Relaxed point defects in CuZn3 (P3m1)

Each is one defect in a periodic cell, named by the atoms that it adds and removes. Nearby atoms may have rearranged, and its site needn't be the most stable one. Unless it was free, the lattice is the bulk crystal's, which may come from another functional.

One interstitial H atom (Cu12HZn36), relaxed in r2SCAN with the lattice free:
49
Lattice="0 0 8.3922 8.1234 4.69 0 -8.1234 4.69 0" pbc="T T T"
Zn -2.733 3.127 0.046
Zn 2.738 3.127 0.046
Zn -6.758 5.441 0.046
Zn 6.762 5.441 0.046
Zn -1.37 5.489 0.046
Zn 1.374 5.489 0.046
Cu -2.706 7.813 0.004
Cu 2.71 7.813 0.004
Zn -4.037 5.455 0.05
Zn 4.042 5.455 0.05
Zn 0.002 7.838 0.05
H 0.002 3.123 1.692
Cu 0.002 1.446 2.094
Cu -6.748 3.898 2.078
Cu -4.075 3.89 2.078
Cu 4.079 3.89 2.078
Cu 6.752 3.898 2.078
Cu -1.449 3.961 2.094
Cu 1.454 3.961 2.094
Zn -5.386 6.233 2.097
Zn 5.39 6.233 2.097
Cu -2.701 6.269 2.078
Zn 0.002 6.281 2.097
Cu 2.706 6.269 2.078
Zn -2.708 3.136 4.146
Zn 0.002 3.123 4.136
Zn 2.712 3.136 4.146
Zn -4.029 5.45 4.139
Zn 4.034 5.45 4.139
Zn -6.777 5.459 4.146
Zn -1.364 5.463 4.146
Zn 1.369 5.463 4.146
Zn 6.782 5.459 4.146
Zn -2.706 7.813 4.096
Zn 0.002 7.848 4.139
Zn 2.71 7.813 4.096
Zn 0.002 1.561 6.326
Zn -4.08 3.902 6.306
Zn -1.35 3.903 6.326
Zn 1.354 3.903 6.326
Zn 4.085 3.902 6.306
Zn -5.413 6.249 6.279
Zn 0.002 6.249 6.279
Zn 5.418 6.249 6.279
Zn -2.714 6.268 6.306
Zn 2.718 6.268 6.306
Zn -1.364 8.577 6.306
Zn 1.369 8.577 6.306
Cu 0.002 3.123 8.369
